Relaxed structures: Y2VPO8

In Y2VPO8, one O atom in 24 (next to 1 P) was replaced by N, F or S. All runs used one cell of 36 atoms, in which the atoms and the lattice relaxed.

Y2VPO8 (I-4m2), relaxed in r2SCAN+D3(BJ)-ATM:
{"group": "I-4m2", "cell": {"a": 7.012, "c": 6.147}, "sites": [["O", "8i", 0, 0.1848, 0.6786], ["O", "8i", 0, 0.3272, 0.0938], ["P", "2c", 0, 0.5, 0.25], ["V", "2b", 0, 0, 0.5], ["Y", "2a", 0, 0, 0], ["Y", "2d", 0, 0.5, 0.75]]}

Y2VPO8 (I-4m2), relaxed in HSE06:
{"group": "I-4m2", "cell": {"a": 7.032, "c": 6.134}, "sites": [["O", "8i", 0, 0.1835, 0.3221], ["O", "8i", 0, 0.3282, 0.9067], ["P", "2d", 0, 0.5, 0.75], ["V", "2b", 0, 0, 0.5], ["Y", "2a", 0, 0, 0], ["Y", "2c", 0, 0.5, 0.25]]}

N substituting for O (next to 1 P) in Y2VPO8 (I-4m2), 1 in 24, spin-polarized, relaxed in r2SCAN:
36
Lattice="-7.0328 0 0 0 -7.0563 -0.0205 -3.5164 3.555 9.2559" pbc="T T T"
V -3.516 -3.527 -0.007
N -7.033 -4.789 0.589
O -7.033 -2.276 0.578
O -3.516 -4.822 1.098
O -3.516 -2.223 1.085
Y -3.516 0.002 1.543
P -7.033 -3.471 1.556
O -5.728 -0.022 1.99
O -1.304 -0.022 1.99
O -5.811 -3.464 2.5
O -1.222 -3.464 2.5
Y -3.516 -3.514 3.076
V -7.033 0.022 3.079
O -3.516 -1.206 3.659
O -3.516 1.222 3.656
O -7.033 -1.274 4.187
O -7.033 1.329 4.179
Y -7.033 -3.505 4.632
P -3.516 0.009 4.617
O -4.816 -3.527 5.042
O -2.217 -3.527 5.042
O -4.73 0.011 5.579
O -2.303 0.011 5.579
V -3.516 -3.526 6.143
Y -7.033 0.021 6.157
O -7.033 -2.294 6.732
O -7.033 2.335 6.759
O -3.516 -2.22 7.22
O -3.516 2.23 7.26
P -7.033 -3.505 7.697
Y -3.516 0.007 7.689
O -8.334 0.014 8.152
O -5.732 0.014 8.152
O -8.245 -3.5 8.658
O -5.82 -3.5 8.658
Y -3.516 3.518 9.244

N substituting for O (next to 1 P) in Y2VPO8 (I-4m2), 1 in 24, spin-polarized, relaxed in PBEsol:
36
Lattice="-7.0166 0 0 0 -7.035 -0.0207 -3.5083 3.5447 9.2047" pbc="T T T"
V -3.508 -3.517 -0.006
N -7.017 -4.782 0.575
O -7.017 -2.264 0.562
O -3.508 -4.81 1.1
O -3.508 -2.213 1.086
P -7.017 -3.469 1.541
Y -3.508 0.003 1.535
O -5.712 -0.019 1.971
O -1.304 -0.019 1.971
O -5.792 -3.456 2.497
O -1.224 -3.456 2.497
Y -3.508 -3.504 3.059
V -7.017 0.024 3.061
O -3.508 -1.209 3.625
O -3.508 1.225 3.625
O -7.017 -1.274 4.166
O -7.017 1.327 4.165
Y -7.017 -3.497 4.605
P -3.508 0.009 4.593
O -4.808 -3.515 5.007
O -2.209 -3.515 5.007
O -4.726 0.01 5.56
O -2.29 0.01 5.56
V -3.508 -3.514 6.109
Y -7.017 0.02 6.123
O -7.017 -2.281 6.681
O -7.017 2.32 6.71
O -3.508 -2.207 7.186
O -3.508 2.222 7.226
P -7.017 -3.494 7.654
Y -3.508 0.008 7.652
O -8.317 0.014 8.101
O -5.716 0.014 8.101
O -8.232 -3.489 8.622
O -5.801 -3.489 8.622
Y -3.508 3.516 9.192

N substituting for O (next to 1 P) in Y2VPO8 (I-4m2), 1 in 24, spin-polarized, relaxed in r2SCAN+D3(BJ)-ATM:
36
Lattice="-7.0155 0 0 0 -7.0387 -0.0209 -3.5078 3.5467 9.2446" pbc="T T T"
V -3.508 -3.518 -0.007
N -7.015 -4.781 0.59
O -7.016 -2.27 0.576
O -3.508 -4.812 1.097
O -3.508 -2.216 1.083
Y -3.508 0.002 1.541
P -7.015 -3.463 1.554
O -5.712 -0.024 1.987
O -1.303 -0.024 1.987
O -5.794 -3.455 2.497
O -1.221 -3.455 2.497
Y -3.508 -3.505 3.073
V -7.016 0.022 3.075
O -3.508 -1.206 3.654
O -3.508 1.221 3.652
O -7.016 -1.272 4.182
O -7.015 1.328 4.174
Y -7.016 -3.496 4.625
P -3.508 0.009 4.612
O -4.806 -3.518 5.035
O -2.21 -3.518 5.035
O -4.721 0.011 5.572
O -2.294 0.011 5.572
V -3.508 -3.517 6.136
Y -7.016 0.022 6.149
O -7.016 -2.285 6.723
O -7.016 2.327 6.751
O -3.508 -2.212 7.211
O -3.508 2.223 7.251
P -7.015 -3.495 7.687
Y -3.508 0.007 7.68
O -8.315 0.015 8.141
O -5.716 0.015 8.141
O -8.227 -3.491 8.647
O -5.804 -3.491 8.647
Y -3.508 3.509 9.232

N substituting for O (next to 1 P) in Y2VPO8 (I-4m2), 1 in 24, spin-polarized, relaxed in HSE06:
36
Lattice="-7.0343 0 0 0 -7.0595 -0.0198 -3.5171 3.5558 9.2263" pbc="T T T"
V -3.517 -3.529 -0.007
N -7.034 -4.787 0.579
O -7.034 -2.282 0.575
O -3.517 -4.817 1.089
O -3.517 -2.233 1.077
Y -3.517 0.002 1.539
P -7.034 -3.471 1.554
O -5.738 -0.019 1.989
O -1.297 -0.019 1.989
O -5.817 -3.47 2.495
O -1.218 -3.47 2.495
Y -3.517 -3.516 3.067
V -7.034 0.021 3.07
O -3.517 -1.202 3.644
O -3.517 1.217 3.642
O -7.034 -1.267 4.17
O -7.034 1.32 4.163
Y -7.034 -3.508 4.618
P -3.517 0.009 4.602
O -4.809 -3.528 5.03
O -2.225 -3.528 5.03
O -4.726 0.01 5.563
O -2.308 0.01 5.563
V -3.517 -3.528 6.124
Y -7.034 0.02 6.137
O -7.034 -2.301 6.709
O -7.034 2.34 6.734
O -3.517 -2.23 7.193
O -3.517 2.239 7.233
P -7.034 -3.508 7.674
Y -3.517 0.008 7.661
O -8.328 0.014 8.13
O -5.741 0.014 8.13
O -8.242 -3.504 8.634
O -5.826 -3.504 8.634
Y -3.517 3.517 9.216

F substituting for O (next to 1 P) in Y2VPO8 (I-4m2), 1 in 24, spin-polarized, relaxed in r2SCAN:
36
Lattice="-7.0232 0 0 0 -7.0555 0.0026 -3.5116 3.5243 9.2984" pbc="T T T"
V -3.512 -3.541 0.001
O -7.023 -2.402 0.529
F -7.023 -4.767 0.761
O -3.512 -4.832 1.112
O -3.512 -2.237 1.095
Y -3.512 -0.006 1.533
P -7.023 -3.409 1.65
O -5.738 -0.014 1.962
O -1.286 -0.014 1.962
O -5.799 -3.493 2.513
O -1.225 -3.493 2.513
V -7.023 0 3.09
Y -3.512 -3.516 3.162
O -3.512 -1.197 3.637
O -3.512 1.22 3.65
O -7.023 -1.303 4.194
O -7.023 1.307 4.186
P -3.512 0.007 4.598
Y -7.023 -3.531 4.737
O -4.814 -3.484 5.033
O -2.209 -3.484 5.033
O -4.722 -0.004 5.571
O -2.301 -0.004 5.571
V -3.512 -3.46 6.219
Y -7.023 -0.016 6.194
O -7.023 -2.332 6.811
O -7.023 2.293 6.8
O -3.512 2.225 7.346
O -3.512 -2.209 7.487
Y -3.512 0.03 7.601
P -7.023 -3.55 7.769
O -8.334 -0.03 8.197
O -5.712 -0.03 8.197
O -8.229 -3.555 8.733
O -5.817 -3.555 8.733
Y -3.512 3.403 9.233

F substituting for O (next to 1 P) in Y2VPO8 (I-4m2), 1 in 24, spin-polarized, relaxed in PBEsol:
36
Lattice="-7.0037 0 0 0 -7.0349 0.0021 -3.5018 3.5146 9.2393" pbc="T T T"
O -7.004 -2.385 0.511
F -7.004 -4.751 0.743
O -3.502 -4.815 1.128
O -3.502 -2.227 1.11
Y -3.502 -0.003 1.522
P -7.004 -3.39 1.645
O -5.72 -0.017 1.922
O -1.284 -0.017 1.922
O -5.777 -3.477 2.52
O -1.227 -3.477 2.52
Y -3.502 -3.501 3.105
V -7.004 0 3.075
O -3.502 -1.204 3.609
O -3.502 1.231 3.623
O -7.004 -1.31 4.193
O -7.004 1.314 4.185
P -3.502 0.009 4.571
Y -7.004 -3.52 4.71
O -4.794 -3.473 5.035
O -2.209 -3.473 5.035
O -4.713 -0.002 5.551
O -2.29 -0.002 5.551
V -3.502 -3.467 6.178
Y -7.004 -0.015 6.15
O -7.004 2.283 6.74
O -7.004 -2.318 6.75
O -3.502 2.217 7.269
O -3.502 -2.218 7.4
Y -3.502 0.019 7.549
P -7.004 -3.538 7.715
O -8.323 -0.03 8.122
O -5.685 -0.03 8.122
O -8.219 -3.542 8.68
O -5.789 -3.542 8.68
V -7.004 -0.014 9.233
Y -3.502 3.387 9.209

F substituting for O (next to 1 P) in Y2VPO8 (I-4m2), 1 in 24, spin-polarized, relaxed in r2SCAN+D3(BJ)-ATM:
36
Lattice="-7.0057 0 0 0 -7.0371 0.0031 -3.5028 3.5144 9.2861" pbc="T T T"
V -3.503 -3.532 0.001
O -7.006 -2.393 0.528
F -7.006 -4.757 0.757
O -3.503 -4.821 1.112
O -3.503 -2.23 1.095
Y -3.503 -0.006 1.532
P -7.006 -3.401 1.647
O -5.722 -0.013 1.958
O -1.284 -0.013 1.958
O -5.782 -3.487 2.509
O -1.224 -3.487 2.509
V -7.006 -0.001 3.087
Y -3.503 -3.507 3.157
O -3.503 -1.196 3.632
O -3.503 1.219 3.646
O -7.006 -1.304 4.188
O -7.006 1.305 4.182
P -3.503 0.007 4.592
Y -7.006 -3.524 4.73
O -4.804 -3.475 5.027
O -2.202 -3.475 5.027
O -4.713 -0.005 5.564
O -2.293 -0.005 5.564
V -3.503 -3.449 6.211
Y -7.006 -0.017 6.187
O -7.006 -2.323 6.802
O -7.006 2.284 6.791
O -3.503 2.219 7.336
O -3.503 -2.201 7.477
Y -3.503 0.031 7.592
P -7.006 -3.541 7.759
O -8.316 -0.031 8.187
O -5.695 -0.031 8.187
O -8.211 -3.545 8.723
O -5.8 -3.545 8.723
Y -3.503 3.396 9.223

F substituting for O (next to 1 P) in Y2VPO8 (I-4m2), 1 in 24, spin-polarized, relaxed in HSE06:
36
Lattice="-7.0244 0 0 0 -7.0627 0.0015 -3.5122 3.5293 9.2795" pbc="T T T"
O -7.024 -2.415 0.525
F -7.024 -4.772 0.784
O -3.512 -4.83 1.094
O -3.512 -2.246 1.081
Y -3.512 -0.006 1.528
P -7.024 -3.413 1.65
O -5.745 -0.018 1.97
O -1.28 -0.018 1.97
O -5.803 -3.486 2.513
O -1.221 -3.486 2.513
V -7.024 -0.001 3.083
Y -3.512 -3.517 3.165
O -3.512 -1.19 3.623
O -3.512 1.217 3.635
O -7.024 -1.291 4.181
O -7.024 1.3 4.164
P -3.512 0.01 4.584
Y -7.024 -3.532 4.728
O -4.812 -3.485 5.013
O -2.213 -3.485 5.013
O -4.718 -0.001 5.557
O -2.306 -0.001 5.557
V -3.512 -3.457 6.206
Y -7.024 -0.013 6.183
O -7.024 -2.34 6.797
O -7.024 2.3 6.781
O -3.512 2.23 7.338
O -3.512 -2.213 7.485
Y -3.512 0.034 7.578
P -7.024 -3.557 7.753
O -8.326 -0.025 8.181
O -5.723 -0.025 8.181
O -8.226 -3.564 8.719
O -5.823 -3.564 8.719
Y -3.512 3.397 9.204
V -7.024 -0.014 9.279

S substituting for O (next to 1 P) in Y2VPO8 (I-4m2), 1 in 24, relaxed in r2SCAN:
36
Lattice="-7.0178 0 0 0 -7.2094 -0.0514 -3.5089 3.6719 9.3328" pbc="T T T"
S -7.018 -5.023 0.618
O -7.018 -2.339 0.584
O -3.509 -4.879 1.064
O -3.509 -2.272 1.057
Y -3.509 0.023 1.531
P -7.018 -3.379 1.702
O -5.709 -0.162 2.03
O -1.309 -0.162 2.03
O -5.801 -3.323 2.634
O -1.217 -3.323 2.634
Y -3.509 -3.539 3.076
V -7.018 0.018 3.107
O -3.509 1.25 3.641
O -3.509 -1.196 3.666
O -7.018 1.394 4.151
O -7.018 -1.226 4.286
P -3.509 0.034 4.598
Y -7.018 -3.509 4.705
O -4.798 -3.603 5.059
O -2.22 -3.603 5.059
O -4.717 0.043 5.576
O -2.301 0.043 5.576
V -3.509 -3.607 6.164
Y -7.018 0.104 6.179
O -7.018 -2.331 6.802
O -7.018 2.444 6.792
O -3.509 -2.296 7.226
O -3.509 2.261 7.29
Y -3.509 0.014 7.62
P -7.018 -3.569 7.731
O -8.31 0.111 8.164
O -5.725 0.111 8.164
O -8.229 -3.598 8.695
O -5.807 -3.598 8.695
V -7.018 0.098 9.286
Y -3.509 3.398 9.281

S substituting for O (next to 1 P) in Y2VPO8 (I-4m2), 1 in 24, relaxed in PBEsol:
36
Lattice="-6.9994 0 0 0 -7.1883 -0.0508 -3.4997 3.6608 9.2779" pbc="T T T"
S -6.999 -5.02 0.601
O -6.999 -2.338 0.559
O -3.5 -4.869 1.068
O -3.5 -2.263 1.06
Y -3.5 0.022 1.521
P -6.999 -3.377 1.69
O -5.691 -0.158 2.008
O -1.308 -0.158 2.008
O -5.778 -3.314 2.629
O -1.221 -3.314 2.629
Y -3.5 -3.531 3.06
V -6.999 0.022 3.087
O -3.5 -1.197 3.628
O -3.5 1.256 3.608
O -6.999 1.394 4.136
O -6.999 -1.224 4.263
P -3.5 0.035 4.57
Y -6.999 -3.499 4.676
O -4.788 -3.585 5.025
O -2.211 -3.585 5.025
O -4.711 0.041 5.556
O -2.288 0.041 5.556
V -3.5 -3.59 6.131
Y -6.999 0.102 6.144
O -6.999 -2.318 6.748
O -6.999 2.428 6.739
O -3.5 -2.281 7.199
O -3.5 2.254 7.25
Y -3.5 0.019 7.579
P -6.999 -3.56 7.685
O -8.292 0.106 8.113
O -5.707 0.106 8.113
O -8.214 -3.588 8.657
O -5.785 -3.588 8.657
V -6.999 0.095 9.234
Y -3.5 3.386 9.228

S substituting for O (next to 1 P) in Y2VPO8 (I-4m2), 1 in 24, relaxed in r2SCAN+D3(BJ)-ATM:
36
Lattice="-6.9995 0 0 0 -7.1881 -0.0526 -3.4998 3.6627 9.32" pbc="T T T"
S -7 -5.015 0.627
O -7 -2.336 0.572
O -3.5 -4.866 1.064
O -3.5 -2.262 1.055
Y -3.5 0.024 1.529
P -7 -3.367 1.698
O -5.692 -0.169 2.026
O -1.308 -0.169 2.026
O -5.783 -3.305 2.628
O -1.217 -3.305 2.628
Y -3.5 -3.529 3.071
V -7 0.019 3.101
O -3.5 1.25 3.636
O -3.5 -1.195 3.662
O -7 1.396 4.142
O -7 -1.221 4.28
P -3.5 0.035 4.593
Y -7 -3.497 4.696
O -4.788 -3.592 5.051
O -2.212 -3.592 5.051
O -4.707 0.044 5.57
O -2.292 0.044 5.57
V -3.5 -3.596 6.155
Y -7 0.106 6.17
O -7 -2.317 6.791
O -7 2.437 6.782
O -3.5 -2.287 7.218
O -3.5 2.252 7.278
Y -3.5 0.011 7.614
P -7 -3.555 7.719
O -8.291 0.113 8.154
O -5.708 0.113 8.154
O -8.21 -3.584 8.681
O -5.789 -3.584 8.681
V -7 0.099 9.274
Y -3.5 3.389 9.265

S substituting for O (next to 1 P) in Y2VPO8 (I-4m2), 1 in 24, relaxed in HSE06:
36
Lattice="-7.0203 0 0 0 -7.2207 -0.0461 -3.5102 3.671 9.3018" pbc="T T T"
S -7.02 -5.019 0.585
O -7.02 -2.338 0.604
O -3.51 -4.878 1.054
O -3.51 -2.289 1.051
Y -3.51 0.021 1.526
P -7.02 -3.397 1.701
O -5.719 -0.139 2.031
O -1.302 -0.139 2.031
O -5.807 -3.352 2.634
O -1.213 -3.352 2.634
Y -3.51 -3.547 3.068
V -7.02 0.016 3.103
O -3.51 -1.194 3.648
O -3.51 1.243 3.624
O -7.02 1.378 4.141
O -7.02 -1.225 4.268
P -3.51 0.032 4.58
Y -7.02 -3.519 4.698
O -4.793 -3.609 5.051
O -2.228 -3.609 5.051
O -4.713 0.04 5.558
O -2.307 0.04 5.558
V -3.51 -3.614 6.15
Y -7.02 0.1 6.161
O -7.02 -2.352 6.784
O -7.02 2.445 6.768
O -3.51 -2.31 7.195
O -3.51 2.273 7.269
Y -3.51 0.023 7.586
P -7.02 -3.585 7.713
O -8.305 0.105 8.139
O -5.736 0.105 8.139
O -8.227 -3.614 8.678
O -5.814 -3.614 8.678
V -7.02 0.089 9.255
Y -3.51 3.394 9.261
